Relaxed structures from a DFT study of a free-standing (010) film of 8 cation layers cut from non-polar orthorhombic (Pbcn) HfO2; indexed on a 4.9 × 5.7 × 5.2 Å cell, bare

They can include metastable forms, forms that only their symmetry keeps from distorting, and reference structures, such as a clean host or a free molecule. Many lattices were held, and may come from another functional. Learned potentials proposed many of the starting structures, and made any amorphous part.

A film (16 Hf and 32 O atoms), relaxed in r2SCAN+rVV10:
48
Lattice="4.8995 0 0 0 5.2045 0 0 0 35.6" pbc="T T F"
O 1.206 0.154 7.01
O 3.696 2.447 7.01
Hf 0.002 3.903 7.663
Hf 2.451 1.3 8.108
O 1.322 2.919 8.714
O 3.581 4.887 8.714
O 1.325 0.355 9.825
O 3.578 2.246 9.825
Hf 2.451 3.903 10.32
Hf 0.002 1.301 11.043
O 1.111 2.987 11.519
O 3.792 4.818 11.519
O 1.115 0.39 12.683
O 3.788 2.211 12.683
Hf 0.002 3.903 13.133
Hf 2.452 1.3 13.916
O 1.344 2.996 14.357
O 3.56 4.81 14.357
O 1.341 0.395 15.541
O 3.562 2.206 15.541
Hf 2.452 3.902 15.975
Hf 0.002 1.3 16.773
O 1.111 2.997 17.206
O 3.792 4.808 17.206
O 1.111 0.395 18.394
O 3.792 2.205 18.394
Hf 0.002 3.902 18.827
Hf 2.451 1.3 19.625
O 1.341 2.997 20.059
O 3.562 4.808 20.059
O 1.343 0.393 21.243
O 3.559 2.207 21.243
Hf 2.451 3.902 21.684
Hf 0.002 1.3 22.467
O 1.115 2.992 22.917
O 3.788 4.813 22.917
O 1.111 0.385 24.081
O 3.792 2.216 24.081
Hf 0.001 3.903 24.557
Hf 2.451 1.3 25.28
O 1.325 2.957 25.775
O 3.578 4.848 25.775
O 1.322 0.316 26.886
O 3.58 2.284 26.886
Hf 2.451 3.902 27.492
Hf 0.001 1.3 27.937
O 1.206 2.756 28.59
O 3.696 5.049 28.59
